Relaxed point defects in AlIn7As8 (P3m1)

Each is one defect in a periodic cell, named by the atoms that it adds and removes. Nearby atoms may have rearranged, and its site needn't be the most stable one. Unless it was free, the lattice is the bulk crystal's, which may come from another functional.

One As vacancy (Al3As23In21, charge +3), relaxed in r2SCAN+rVV10:
47
Lattice="8.5026 0 -6.991 -4.2513 7.3634 -6.991 4.2513 7.3634 6.991" pbc="T T T"
As 4.331 7.339 -11.538
In 2.203 6.148 -10.477
In 6.374 6.123 -10.419
In 3.896 9.559 -10.345
As 2.207 6.158 -7.839
As 6.221 6.184 -7.814
As 4.208 9.672 -7.792
In 6.322 11.052 -7.051
In 6.316 3.68 -7.034
In -0.018 7.29 -7.023
Al 4.2 7.319 -6.97
In 8.425 7.337 -7.02
As 4.277 7.393 -4.512
As 6.431 3.767 -4.406
As -0.004 7.3 -4.392
As 8.465 7.367 -4.398
As 2.205 11.138 -4.381
As 6.385 11.077 -4.427
As 2.159 3.689 -4.346
In 4.319 2.458 -3.515
In 2.21 6.169 -3.504
In 4.31 9.807 -3.486
In 8.5 9.851 -3.517
In 6.34 6.199 -3.428
In 10.692 6.652 -3.36
In 0.427 9.606 -3.387
In 2.164 13.563 -3.408
As -0.09 2.305 -0.867
As 4.298 2.404 -0.863
As 4.221 9.698 -0.852
As -0.032 9.82 -0.869
As 8.453 9.808 -0.896
As 2.179 6.23 -0.832
As 6.251 6.202 -0.824
As 10.691 6.218 -0.813
As 1.996 13.536 -0.81
In 2.085 3.657 -0.565
In 6.368 3.722 -0.005
Al 4.23 7.367 -0.038
In 8.446 7.375 0.023
In 2.12 11.033 0.01
In 6.33 11.022 0.005
As 4.35 7.341 2.427
As 8.55 7.356 2.64
As 2.148 11.048 2.63
In 4.273 9.782 3.453
Al 4.245 7.35 6.976

One As vacancy (Al3As23In21, charge -3), relaxed in r2SCAN+rVV10:
47
Lattice="8.5026 0 -6.991 -4.2513 7.3634 -6.991 4.2513 7.3634 6.991" pbc="T T T"
As 4.324 7.598 -11.486
In 2.246 6.284 -10.507
In 4.962 10.155 -10.375
As 6.272 6.191 -7.876
As 2.232 6.222 -7.848
As 4.258 9.742 -7.762
Al 8.469 0.037 -6.99
In 6.477 3.672 -6.987
In -0.019 7.402 -7.048
Al 4.264 7.386 -7.001
In 2.062 11.006 -6.991
In 6.389 11.073 -6.881
As 4.269 7.364 -4.527
As 2.188 3.611 -4.393
As 0.039 7.324 -4.41
As 8.511 7.405 -4.385
As 6.697 3.651 -4.341
As 1.855 10.978 -4.339
As 6.323 11.127 -4.251
In 10.397 5.62 -3.702
In -0.609 9.824 -3.728
In 4.436 2.468 -3.567
In -2.155 6.17 -3.565
In 2.175 6.11 -3.507
In 6.385 6.143 -3.535
In 4.104 9.813 -3.515
In 8.501 9.843 -3.481
As 4.162 2.503 -0.951
As -0.048 9.855 -0.986
As 2.198 6.158 -0.878
As 6.248 6.189 -0.858
As 10.743 6.17 -0.921
As 4.237 9.702 -0.856
As 1.999 13.562 -0.864
As 0.142 2.383 -0.815
As 8.545 9.805 -0.844
Al 4.189 7.345 -0.02
In 8.524 7.288 -0.028
In -0.007 7.41 -0.045
In 2.081 11.03 -0.025
In 6.379 11.052 -0.034
In 2.228 3.755 0.566
As 4.065 7.228 2.476
As 8.479 7.327 2.623
As 2.168 11.036 2.625
In 6.257 6.122 3.458
In 4.281 9.67 3.521

One As vacancy (Al3As23In21, charge +1), relaxed in r2SCAN+rVV10:
47
Lattice="8.5026 0 -6.991 -4.2513 7.3634 -6.991 4.2513 7.3634 6.991" pbc="T T T"
As 4.32 7.384 -11.524
In 4.702 9.832 -10.557
In 2.207 6.24 -10.443
As 6.243 6.158 -7.86
As 4.282 9.696 -7.889
As 2.221 6.169 -7.812
In 8.434 7.392 -7.091
Al 4.244 7.352 -7.015
In 2.178 11.067 -6.99
In 6.367 3.694 -6.922
In 0 7.274 -6.91
In 6.379 10.962 -6.928
As 4.281 7.378 -4.532
As 2.2 3.699 -4.352
As 8.466 7.387 -4.433
As 1.894 10.995 -4.364
As 6.615 3.618 -4.302
As -0.002 7.421 -4.291
As 6.264 11.124 -4.314
In -0.597 9.982 -3.692
In 0.063 2.442 -3.496
In 4.35 2.437 -3.49
In -2.114 6.086 -3.529
In 6.358 6.115 -3.508
In 2.19 6.181 -3.47
In 4.107 9.792 -3.488
In 8.424 9.86 -3.48
In 2.156 13.432 -3.462
As -0.044 9.844 -1.029
As 6.262 6.192 -0.867
As 8.508 9.808 -0.853
As -0.041 2.313 -0.823
As 4.326 2.38 -0.848
As 2.201 6.179 -0.777
As 10.721 6.151 -0.825
As 4.214 9.693 -0.847
As 2.033 13.54 -0.834
In 2.143 3.609 -0.209
In 8.478 7.337 -0.011
Al 4.247 7.36 -0.022
In 2.078 11.022 -0.029
In 6.351 11.012 -0.005
Al 0.009 14.687 -0.006
As 4.374 7.361 2.454
As 8.517 7.332 2.623
As 2.121 10.979 2.612
In 2.188 6.568 3.594

One As vacancy (Al3As23In21, charge -1), relaxed in r2SCAN+rVV10:
47
Lattice="8.5026 0 -6.991 -4.2513 7.3634 -6.991 4.2513 7.3634 6.991" pbc="T T T"
As 4.324 7.713 -11.455
In 6.302 6.201 -10.55
In 2.258 6.301 -10.493
As 6.252 6.173 -7.877
As 2.251 6.147 -7.847
As 4.339 9.722 -7.836
In 6.437 3.683 -6.979
In 0.039 7.281 -6.969
Al 4.246 7.36 -7.021
Al 8.498 0.048 -6.94
In 6.44 11.03 -6.897
As 4.169 7.405 -4.527
As 2.126 3.606 -4.376
As 8.512 7.411 -4.445
As 2.055 11.077 -4.395
As 6.474 3.752 -4.348
As 0.035 7.341 -4.327
As 6.361 11.138 -4.276
In -0.372 9.959 -4.029
In 4.332 2.445 -3.554
In 6.325 6.264 -3.573
In 8.894 3.001 -3.456
In 4.181 9.82 -3.475
In 8.509 9.835 -3.471
In 10.364 5.73 -3.44
In 2.168 6.058 -3.398
As -0.074 9.846 -1.183
As 4.364 2.374 -0.938
As 6.252 6.213 -0.892
As 0.103 2.376 -0.795
As 10.747 6.181 -0.794
As 4.214 9.656 -0.824
As 8.55 9.778 -0.845
As 2.01 13.57 -0.816
As 2.205 6.02 -0.713
In 6.451 3.693 -0.053
In -0.028 7.399 -0.119
In 2.04 11.013 -0.09
Al 4.199 7.299 0.041
In 8.492 7.294 0.003
In 6.378 10.992 -0.028
In 2.339 3.444 0.358
As 4.056 7.187 2.536
As 8.489 7.329 2.639
As 2.123 11.062 2.583
In 6.282 6.172 3.517
In 4.219 9.682 3.505

One As vacancy (Al3As23In21, charge +2, atomic moments summing to 0.4 μB), relaxed in r2SCAN+rVV10:
47
Lattice="8.5026 0 -6.991 -4.2513 7.3634 -6.991 4.2513 7.3634 6.991" pbc="T T T"
As 4.322 7.379 -11.535
In 6.351 6.086 -10.485
In 4.466 9.782 -10.484
In 2.203 6.241 -10.443
As 2.211 6.174 -7.813
As 6.226 6.172 -7.849
As 4.257 9.695 -7.845
In 8.431 7.351 -7.069
In 6.343 3.703 -6.953
In -0.02 7.286 -6.968
Al 4.225 7.35 -7.003
In 6.327 11.008 -6.912
As 4.278 7.401 -4.535
As 2.186 3.688 -4.352
As 8.47 7.369 -4.419
As 2.045 11.048 -4.38
As 6.549 3.684 -4.339
As -0.021 7.336 -4.347
As 6.316 11.122 -4.309
In 4.357 2.444 -3.498
In 2.205 6.185 -3.503
In 6.343 6.159 -3.491
In -0.119 9.809 -3.511
In 4.191 9.799 -3.464
In 8.462 9.845 -3.49
In 2.159 13.484 -3.452
In 10.675 6.532 -3.375
As -0.083 2.302 -0.858
As 4.316 2.394 -0.856
As 6.258 6.206 -0.86
As -0.058 9.842 -0.894
As 8.493 9.812 -0.867
As 2.192 6.205 -0.825
As 10.706 6.165 -0.805
As 4.213 9.685 -0.834
As 2.015 13.535 -0.838
In 2.101 3.63 -0.451
In 6.413 3.721 -0.023
Al 4.238 7.351 -0.018
In 8.466 7.358 -0.003
In 2.1 11.03 -0.014
In 6.343 11.015 -0.009
Al 0.004 14.693 -0.015
As 4.339 7.33 2.45
As 8.524 7.348 2.624
As 2.125 11 2.613
In 4.289 9.78 3.463

One As vacancy (Al3As23In21, charge -2, atomic moments summing to 0.5 μB), relaxed in r2SCAN+rVV10:
47
Lattice="8.5026 0 -6.991 -4.2513 7.3634 -6.991 4.2513 7.3634 6.991" pbc="T T T"
As 4.334 7.663 -11.468
In 6.328 6.184 -10.55
In 2.256 6.298 -10.501
As 6.266 6.179 -7.873
As 2.244 6.189 -7.848
As 4.314 9.735 -7.825
Al 8.493 0.041 -6.961
In 6.451 3.677 -6.975
In 0.01 7.341 -7.009
Al 4.261 7.378 -7.019
In 2.141 11.025 -7.023
In 6.418 11.048 -6.885
As 4.223 7.387 -4.531
As 2.16 3.608 -4.381
As 0.038 7.324 -4.37
As 8.498 7.418 -4.412
As 1.939 11.01 -4.372
As 6.605 3.687 -4.337
As 6.337 11.139 -4.261
In -0.528 9.888 -3.876
In 4.386 2.454 -3.562
In 6.351 6.193 -3.556
In 9.111 2.925 -3.463
In 10.374 5.721 -3.525
In 2.172 6.087 -3.456
In 4.138 9.82 -3.494
In 8.499 9.844 -3.469
As -0.058 9.847 -1.075
As 4.263 2.44 -0.941
As 6.25 6.196 -0.875
As 0.1 2.37 -0.823
As 2.199 6.092 -0.798
As 10.747 6.181 -0.834
As 4.227 9.678 -0.836
As 8.543 9.793 -0.84
As 2.007 13.561 -0.842
In -0.02 7.407 -0.075
Al 4.195 7.319 0.01
In 8.503 7.294 -0.008
In 2.062 11.019 -0.049
In 6.377 11.026 -0.027
In 2.254 3.583 0.426
As 4.064 7.198 2.504
As 8.482 7.324 2.634
As 2.143 11.048 2.61
In 6.272 6.132 3.485
In 4.249 9.672 3.503

One As vacancy (Al3As23In21, charge -4, atomic moments summing to 0.5 μB), relaxed in r2SCAN+rVV10:
47
Lattice="8.5026 0 -6.991 -4.2513 7.3634 -6.991 4.2513 7.3634 6.991" pbc="T T T"
As 4.308 7.526 -11.495
In 2.233 6.246 -10.503
In 4.867 10.101 -10.502
As 6.278 6.188 -7.863
As 2.213 6.222 -7.838
As 4.235 9.724 -7.817
In 6.441 3.656 -6.992
In -0.043 7.413 -7.015
Al 4.259 7.391 -7.006
In 2.059 10.989 -6.981
In 6.365 11.043 -6.899
As 4.303 7.377 -4.53
As 2.164 3.68 -4.385
As 0.029 7.465 -4.374
As 6.613 3.656 -4.347
As 8.62 7.323 -4.336
As 1.935 10.984 -4.331
As 6.377 11.091 -4.267
In -0.633 10.052 -3.72
In -2.117 6.2 -3.552
In 4.378 2.499 -3.528
In 2.155 6.192 -3.516
In 6.42 6.154 -3.535
In 4.17 9.826 -3.522
In 8.556 9.798 -3.509
As -0.061 9.813 -0.964
As 4.115 2.52 -0.91
As 2.21 6.134 -0.881
As 10.717 6.145 -0.91
As 6.255 6.178 -0.86
As 4.226 9.695 -0.86
As 8.515 9.798 -0.861
As 1.992 13.559 -0.877
As 0.086 2.341 -0.84
Al 4.199 7.339 -0.028
In 8.521 7.29 -0.011
In 0.021 7.382 0.007
Al 12.69 7.358 -0.004
In 2.059 11.025 -0.033
In 6.359 11.048 -0.026
In 2.117 3.727 0.609
As 4.113 7.277 2.454
As 8.494 7.356 2.638
As 2.198 11.068 2.618
In 2.085 5.489 3.292
In 6.282 6.136 3.433
In 4.298 9.698 3.503

One Al vacancy (Al2As24In21, charge -3), loosely relaxed in r2SCAN+rVV10:
47
Lattice="8.5026 0 -6.991 -4.2513 7.3634 -6.991 4.2513 7.3634 6.991" pbc="T T T"
As 4.316 7.386 -11.756
In 6.266 6.226 -10.472
In 2.309 6.252 -10.518
In 4.303 9.666 -10.482
As 2.188 6.18 -7.837
As 6.229 6.177 -7.81
As 4.222 9.68 -7.821
In 6.472 3.622 -7.057
In -0.134 7.258 -7.05
In 6.31 11.142 -7.058
Al 4.204 7.346 -6.979
In 8.458 7.37 -7.01
As 4.277 7.379 -4.505
As 2.133 3.696 -4.368
As 6.45 3.68 -4.382
As 0 7.349 -4.374
As 8.544 7.366 -4.368
As 2.159 11.089 -4.363
As 6.389 11.098 -4.382
In 4.298 2.458 -3.519
In 6.388 6.146 -3.5
In 2.169 6.173 -3.488
In 0.009 9.833 -3.526
In 4.29 9.816 -3.491
In 8.54 9.857 -3.526
In 0.012 2.449 -3.382
In 2.145 13.547 -3.363
As 4.201 2.426 -0.874
As 6.232 6.187 -0.852
As -0.026 9.843 -0.88
As 8.507 9.781 -0.881
As -0.031 2.076 -0.78
As 2.186 6.175 -0.835
As 10.877 6.285 -0.784
As 4.216 9.688 -0.844
As 1.765 13.678 -0.758
In 1.969 3.614 -0.059
In 8.546 7.249 -0.066
In 2.124 11.165 -0.058
In 6.337 3.662 -0.016
Al 4.209 7.35 0.019
In 6.368 11.017 -0.022
As 4.288 7.382 2.481
As 2.109 3.708 2.604
As 8.536 7.341 2.609
As 2.183 11.094 2.607
In 2.195 6.153 3.595

One Al vacancy (Al2As24In21, charge -2, atomic moments summing to 0.6 μB), loosely relaxed in r2SCAN+rVV10:
47
Lattice="8.5026 0 -6.991 -4.2513 7.3634 -6.991 4.2513 7.3634 6.991" pbc="T T T"
As 4.301 7.376 -11.783
In 2.3 6.244 -10.497
In 6.242 6.213 -10.467
In 4.277 9.648 -10.481
As 2.189 6.2 -7.827
As 6.24 6.185 -7.808
As 4.235 9.699 -7.822
In 6.489 3.632 -7.053
In -0.129 7.277 -7.037
Al 4.221 7.36 -6.967
In 8.481 7.37 -7.007
In 6.359 11.124 -7.03
As 4.269 7.373 -4.499
As 2.122 3.686 -4.368
As 6.441 3.674 -4.383
As -0.017 7.341 -4.374
As 8.533 7.365 -4.365
As 2.152 11.083 -4.367
As 6.385 11.097 -4.371
In 4.285 2.454 -3.522
In 6.379 6.137 -3.5
In 2.155 6.161 -3.491
In 0 9.821 -3.531
In 4.277 9.808 -3.49
In 8.535 9.852 -3.523
In -0.003 2.439 -3.383
In 2.116 13.534 -3.366
As 4.205 2.432 -0.881
As 6.263 6.185 -0.854
As -0.004 9.835 -0.89
As 8.515 9.806 -0.881
As -0.028 2.061 -0.78
As 2.201 6.167 -0.843
As 10.861 6.273 -0.818
As 4.223 9.699 -0.849
As 1.749 13.689 -0.761
In 2.134 11.175 -0.057
In 1.985 3.618 -0.047
In 6.35 3.669 -0.008
In 8.556 7.301 -0.034
Al 4.23 7.356 0
In 6.37 11.031 -0.017
As 4.292 7.386 2.459
As 2.095 3.694 2.612
As 8.531 7.334 2.626
As 2.178 11.09 2.605
In 2.2 6.158 3.553

One In vacancy (Al3As24In20, charge -3), loosely relaxed in r2SCAN+rVV10:
47
Lattice="8.5026 0 -6.991 -4.2513 7.3634 -6.991 4.2513 7.3634 6.991" pbc="T T T"
As 4.288 7.389 -11.515
In 2.188 6.178 -10.496
In 4.451 9.87 -10.52
As 6.275 6.2 -7.859
As 2.173 6.199 -7.83
As 4.235 9.706 -7.843
In 6.39 3.695 -6.998
Al 4.234 7.355 -7.017
In 8.481 7.485 -7.004
In 6.471 10.929 -7.006
Al 8.474 14.691 -7.011
In 2.104 11.001 -6.85
In -0.051 7.356 -6.837
As 4.243 7.386 -4.529
As 2.131 3.738 -4.362
As 6.47 3.703 -4.357
As 8.55 7.366 -4.344
As 6.366 11.045 -4.349
As 0.03 7.823 -4.23
As 1.772 10.84 -4.233
In -1.981 6.274 -3.554
In 4.124 9.872 -3.56
In 4.293 2.482 -3.504
In 6.35 6.191 -3.501
In 2.032 6.264 -3.533
In 8.548 9.851 -3.472
In 2.121 13.353 -3.534
As -0.026 9.788 -1.25
As 4.229 2.435 -0.894
As 10.709 6.132 -0.865
As 4.201 9.693 -0.872
As 0.003 2.324 -0.846
As 2.175 6.172 -0.847
As 6.238 6.15 -0.844
As 8.486 9.804 -0.839
As 2.017 13.533 -0.845
Al 4.208 7.35 -0.026
In 8.484 7.298 -0.015
In 1.974 10.963 -0.038
In 6.312 11.034 -0.013
In 2.116 3.678 0.135
As 4.284 7.34 2.46
As 8.49 7.349 2.628
As 2.18 11.103 2.624
As 2.522 3.491 2.736
In 2.195 5.999 3.433
In 4.285 9.763 3.486

One In vacancy (Al3As24In20, charge -2, atomic moments summing to 0.6 μB), relaxed in r2SCAN+rVV10:
47
Lattice="8.5026 0 -6.991 -4.2513 7.3634 -6.991 4.2513 7.3634 6.991" pbc="T T T"
As 4.292 7.388 -11.511
In 2.187 6.173 -10.476
In 4.443 9.857 -10.513
As 6.296 6.214 -7.856
As 2.192 6.203 -7.827
As 4.262 9.71 -7.837
In 6.397 3.699 -7.006
Al 4.253 7.356 -7.018
In 6.494 10.947 -7.006
In 2.082 10.983 -6.936
In -0.032 7.347 -6.847
As 4.248 7.355 -4.532
As 2.121 3.732 -4.367
As 6.465 3.673 -4.364
As 6.34 11.057 -4.354
As 8.54 7.365 -4.34
As 0.049 7.81 -4.253
As 1.871 10.898 -4.303
In 4.27 2.453 -3.526
In 2.032 6.25 -3.532
In 6.353 6.161 -3.502
In -1.988 6.285 -3.539
In 4.146 9.8 -3.52
In 8.515 9.847 -3.47
In 2.06 13.411 -3.489
As -0.012 9.796 -1.241
As 4.199 2.419 -0.912
As 10.722 6.137 -0.863
As 2.181 6.182 -0.855
As 4.193 9.693 -0.855
As 0.013 2.329 -0.842
As 6.24 6.154 -0.842
As 8.486 9.803 -0.84
As 2.015 13.525 -0.826
Al 4.209 7.348 -0.021
In 8.493 7.295 -0.02
Al 12.73 7.338 -0.015
In -0.001 7.496 -0.003
In 1.968 10.959 -0.008
In 6.317 11.04 -0.013
In 2.113 3.697 0.132
As 4.253 7.36 2.464
As 8.485 7.31 2.622
As 2.154 11.121 2.644
As 2.513 3.514 2.727
In 2.176 6.008 3.44
In 4.265 9.781 3.496

One interstitial As atom (Al3As25In21, charge +1), loosely relaxed in r2SCAN+rVV10:
49
Lattice="8.5026 0 -6.991 -4.2513 7.3634 -6.991 4.2513 7.3634 6.991" pbc="T T T"
As 3.372 7.83 -11.862
As 6.245 6.227 -7.913
As 2.281 6.108 -7.812
As 4.204 9.707 -7.822
In 6.354 3.731 -7.021
In 0.116 7.326 -6.959
Al 4.249 7.368 -7.016
In 6.375 10.959 -6.982
As -2.726 7.733 -5.393
As 4.391 7.445 -4.556
As 2.252 3.648 -4.364
As 6.387 3.849 -4.387
As 8.581 7.32 -4.426
As 6.46 10.955 -4.358
As 0.339 7.294 -4.321
As 2.208 11.145 -4.28
In 4.389 2.42 -3.498
In -1.854 6.08 -3.512
In 2.46 6.088 -3.457
In 6.422 6.268 -3.451
In 8.596 9.735 -3.457
In 0.135 9.766 -3.517
In 8.467 2.59 -3.447
In 4.298 9.81 -3.444
In 6.471 13.356 -3.426
As -0.055 2.461 -0.997
As 4.293 2.415 -0.865
As 10.583 6.069 -0.929
As -0.009 9.768 -0.909
As 2.252 6.142 -0.828
As 6.248 6.207 -0.826
As 4.245 9.688 -0.809
As 8.531 9.741 -0.842
As 1.947 13.591 -0.627
Al 12.438 7.504 -0.293
In 2.12 3.606 -0.055
In -0.003 7.301 -0.066
Al 4.231 7.342 0.022
In 2.091 10.991 0
In 6.4 10.972 0.016
In 6.364 3.723 0.06
In 8.458 7.296 0.09
As 4.237 7.363 2.497
As 2.2 3.557 2.572
As 2.15 11.025 2.597
As 8.552 7.283 2.731
In 2.165 6.044 3.432
In 4.312 9.834 3.384
In 6.329 6.266 3.583

One interstitial As atom (Al3As25In21, charge +3), loosely relaxed in r2SCAN+rVV10:
49
Lattice="8.5026 0 -6.991 -4.2513 7.3634 -6.991 4.2513 7.3634 6.991" pbc="T T T"
As 4.286 7.25 -11.523
In 4.155 9.628 -10.542
In 6.372 6.128 -10.391
In 2.165 6.17 -10.397
As 4.417 9.52 -7.921
As 6.246 6.133 -7.776
As 2.142 6.171 -7.768
In 2.439 10.964 -7.174
Al 4.206 7.232 -6.954
Al 8.421 14.589 -6.99
In 6.209 3.651 -6.931
In -0.058 7.349 -6.902
In 8.432 7.318 -6.92
In 6.355 11.031 -6.945
As 4.253 7.31 -4.489
As 2.04 11.118 -4.446
As 2.045 3.653 -4.303
As 6.413 3.746 -4.306
As 0.002 7.307 -4.295
As 8.501 7.407 -4.309
As 6.265 11.092 -4.333
In 2.164 6.12 -3.453
In 8.438 9.872 -3.471
In 4.244 2.572 -3.424
In 6.39 6.211 -3.408
In 10.631 6.21 -3.422
In -0.016 9.707 -3.357
In 4.28 9.683 -3.443
As -0.32 2.151 -0.884
As 8.357 9.812 -0.852
As 2.137 6.117 -0.793
As 10.617 6.137 -0.803
As 6.242 6.171 -0.759
As 4.14 9.664 -0.826
As -0.022 9.798 -0.781
As 1.997 13.572 -0.838
As 4.175 2.55 -0.683
In 1.689 3.554 -0.179
Al 4.162 7.329 0.017
In 6.242 11.016 0.043
In 2.091 11.083 0.019
In 8.454 7.391 0.099
As 4.201 4.495 1.182
As 4.258 7.339 2.474
As 2.191 3.731 2.552
As 2.076 11.076 2.634
As 8.561 7.453 2.739
In 6.411 6.235 3.535
In 4.147 9.771 3.49

One interstitial As atom (Al3As25In21, charge -1), loosely relaxed in r2SCAN+rVV10:
49
Lattice="8.5026 0 -6.991 -4.2513 7.3634 -6.991 4.2513 7.3634 6.991" pbc="T T T"
As 4.279 7.389 -11.572
In 4.326 9.791 -10.51
In 2.185 6.208 -10.45
As 6.391 6.167 -7.867
As 4.378 9.65 -7.872
As 2.441 6.244 -7.821
In 2.19 10.867 -7.062
In 6.401 3.667 -7.023
Al 4.437 7.337 -6.993
In 6.446 11.084 -7.004
In 0.2 7.365 -6.879
As 4.306 7.435 -4.535
As 2.187 11.114 -4.463
As 2.141 3.724 -4.427
As 6.446 3.708 -4.383
As 8.516 7.354 -4.367
As 6.42 11.107 -4.365
As 0.071 7.455 -4.282
In 4.288 2.486 -3.574
In 0.068 2.45 -3.477
In -2.108 6.225 -3.53
In 2.226 6.177 -3.528
In 6.358 6.182 -3.501
In 8.516 9.809 -3.483
In 4.28 9.891 -3.491
In 0.129 9.933 -3.404
As 0.969 13.106 -1.381
As 3.413 12.786 -1.145
As 4.259 2.379 -0.94
As 6.267 6.01 -0.873
As 2.208 6.096 -0.892
As 4.423 9.428 -0.919
As 8.497 9.805 -0.866
As 0.026 2.357 -0.847
As 10.559 6.24 -0.827
As 0.143 9.853 -0.785
Al 4.262 7.162 -0.124
Al 12.625 7.407 -0.061
In 6.341 11.067 -0.083
In 2.173 3.625 0.024
In 0.051 7.361 -0.015
In 8.354 7.35 0.001
In 2.442 10.791 0.179
As 4.096 7.486 2.286
As 8.494 7.376 2.624
As 2.202 3.712 2.657
As 2.169 11.076 2.737
In 6.198 6.294 3.269
In 2.186 6.184 3.528

One interstitial As atom (Al3As25In21, charge -3), relaxed in r2SCAN+rVV10:
49
Lattice="8.5026 0 -6.991 -4.2513 7.3634 -6.991 4.2513 7.3634 6.991" pbc="T T T"
As 4.13 7.391 -11.485
In 4.268 9.791 -10.478
In 2.117 6.172 -10.205
As 6.437 6.281 -7.908
As 4.426 9.833 -7.843
As 2.646 6.475 -7.625
In -0.031 7.139 -7.158
In 6.279 3.786 -7.051
In 2.154 10.871 -7.001
In 6.511 11.168 -6.98
Al 4.601 7.569 -6.937
As 2.101 3.702 -4.488
As 0.025 7.319 -4.484
As 4.375 7.492 -4.476
As 6.397 3.721 -4.399
As 8.553 7.369 -4.408
As 2.156 11.017 -4.383
As 6.4 11.111 -4.359
In 4.231 2.472 -3.582
In -2.168 6.2 -3.592
In 2.241 6.171 -3.624
In 0.016 9.778 -3.578
In 8.548 9.861 -3.569
In 6.389 6.18 -3.483
In 4.293 9.873 -3.258
In 2.139 13.452 -3.258
As 4.282 12.298 -1.668
As 4.235 2.318 -0.943
As -0.171 2.374 -0.927
As 2.198 5.96 -0.949
As 0.099 9.863 -0.938
As 8.389 9.88 -0.929
As 6.241 6.01 -0.849
As 10.482 6.282 -0.849
As 4.226 9.239 -0.687
As 1.573 13.727 -0.678
In 2.321 11.126 -0.174
In 6.201 11.184 -0.178
In 2.048 3.488 -0.063
In 0.154 7.377 -0.071
Al 4.178 6.986 0.023
In 8.273 7.42 0.027
Al 12.388 7.505 0.04
As 4.314 7.245 2.484
As 2.177 11.082 2.516
As 2.115 3.684 2.577
As 8.477 7.351 2.634
In 4.253 9.742 3.387
In 2.186 6.163 3.513

One interstitial As atom (Al3As25In21, charge +2, atomic moments summing to 0.6 μB), loosely relaxed in r2SCAN+rVV10:
49
Lattice="8.5026 0 -6.991 -4.2513 7.3634 -6.991 4.2513 7.3634 6.991" pbc="T T T"
As 4.276 7.276 -11.518
In 4.176 9.671 -10.555
In 6.361 6.136 -10.402
In 2.155 6.183 -10.407
As 4.415 9.53 -7.928
As 6.219 6.129 -7.784
As 2.119 6.176 -7.77
In 2.437 10.948 -7.114
Al 4.189 7.242 -6.953
Al 8.432 14.58 -6.983
In 6.233 3.639 -6.943
In -0.094 7.359 -6.915
In 8.384 7.36 -6.943
In 6.346 11.043 -6.923
As 4.264 7.366 -4.493
As 2.147 11.057 -4.394
As 2.063 3.702 -4.316
As 6.4 3.737 -4.318
As -0.028 7.352 -4.312
As 8.498 7.398 -4.326
As 6.313 11.091 -4.309
In 2.155 6.182 -3.507
In 8.475 9.862 -3.481
In 4.231 2.576 -3.439
In 6.374 6.21 -3.43
In 10.633 6.215 -3.417
In 4.283 9.742 -3.382
In 0.023 9.759 -3.37
As -0.274 2.153 -0.879
As 2.055 6.181 -0.866
As 8.37 9.815 -0.86
As 6.26 6.139 -0.786
As 10.611 6.155 -0.791
As 4.179 9.555 -0.766
As -0.027 9.832 -0.783
As 1.991 13.523 -0.832
As 4.177 2.554 -0.707
In 1.683 3.648 -0.2
In 2.142 11.022 0.029
In 6.236 11.001 0.035
Al 4.144 7.159 0.071
In 8.435 7.394 0.093
As 4.143 4.386 1.148
As 4.261 7.341 2.517
As 2.152 3.735 2.586
As 2.109 11.072 2.646
As 8.529 7.447 2.737
In 6.399 6.177 3.537
In 4.195 9.778 3.489

One interstitial As atom (Al3As25In21, charge -2, atomic moments summing to 0.5 μB), loosely relaxed in r2SCAN+rVV10:
49
Lattice="8.5026 0 -6.991 -4.2513 7.3634 -6.991 4.2513 7.3634 6.991" pbc="T T T"
As 4.138 7.375 -11.479
In 4.273 9.786 -10.489
In 2.08 6.157 -10.246
As 6.434 6.256 -7.903
As 4.393 9.803 -7.849
As 2.593 6.435 -7.657
In -0.036 7.164 -7.112
In 6.28 3.773 -7.034
Al 4.579 7.53 -6.954
In 2.142 10.877 -7.01
In 6.472 11.149 -6.98
Al 8.215 0.179 -6.942
As 2.103 3.707 -4.45
As 0.015 7.323 -4.456
As 4.368 7.465 -4.493
As 6.396 3.709 -4.391
As 8.549 7.366 -4.399
As 2.139 11.013 -4.393
As 6.393 11.095 -4.358
In 4.236 2.47 -3.57
In -2.171 6.19 -3.577
In 2.234 6.182 -3.608
In 0 9.787 -3.572
In 8.542 9.852 -3.554
In 6.39 6.169 -3.488
In 4.275 9.853 -3.322
In 2.106 13.46 -3.343
As 4.2 12.275 -1.625
As 4.226 2.329 -0.936
As -0.144 2.412 -0.914
As 2.247 6.036 -0.935
As 6.301 6.012 -0.855
As 0.056 9.842 -0.935
As 8.396 9.874 -0.915
As 10.577 6.274 -0.849
As 4.223 9.303 -0.724
As 1.624 13.705 -0.736
In 2.073 3.552 -0.063
In 0.146 7.365 -0.054
In 2.244 11.097 -0.143
In 6.207 11.154 -0.119
Al 4.269 7.028 0.009
In 8.355 7.405 0.01
As 4.297 7.289 2.463
As 2.163 11.077 2.53
As 2.113 3.696 2.578
As 8.47 7.355 2.625
In 4.25 9.762 3.408
In 2.19 6.167 3.505

One interstitial Al atom (Al4As24In21, charge +3), loosely relaxed in r2SCAN+rVV10:
49
Lattice="8.5026 0 -6.991 -4.2513 7.3634 -6.991 4.2513 7.3634 6.991" pbc="T T T"
As 4.361 7.423 -11.56
In 4.331 9.816 -10.502
In 2.382 6.28 -10.377
As 6.244 6.186 -7.867
As 4.227 9.675 -7.874
As 2.198 6.182 -7.796
In 6.368 11.004 -7.132
In 6.37 3.687 -7.041
In -0.048 7.324 -7.031
In 8.468 7.304 -7.039
Al 4.238 7.351 -7.028
Al 4.315 12.314 -4.812
As 4.294 7.304 -4.573
As 2.114 3.689 -4.399
As 6.458 3.678 -4.415
As 0.086 7.363 -4.412
As 8.496 7.361 -4.409
As 2.25 11.109 -4.418
As 6.35 11.085 -4.387
In 0.008 2.452 -3.489
In 4.296 2.615 -3.497
In 2.213 6.149 -3.496
In 6.379 6.136 -3.508
In -2.079 6.206 -3.493
In -0.086 9.78 -3.505
In 8.664 9.771 -3.486
In 4.285 9.592 -3.394
As -0.044 2.32 -0.873
As 4.187 2.412 -0.904
As 2.191 6.169 -0.873
As 6.213 6.171 -0.877
As 10.681 6.184 -0.858
As 0.019 9.783 -0.905
As 8.461 9.843 -0.891
As 4.211 9.67 -0.808
As 1.962 13.545 -0.803
In 6.334 3.644 -0.139
In 2.055 3.671 -0.055
In 8.429 7.361 -0.132
Al 4.194 7.32 -0.029
Al 12.686 7.368 -0.031
In 2.109 11.04 -0.015
In 6.315 11.028 -0.024
As 4.214 7.425 2.428
As 2.157 3.762 2.571
As 8.512 7.325 2.616
As 2.165 11.118 2.598
In 2.167 6.206 3.493
In 6.189 6.264 3.601
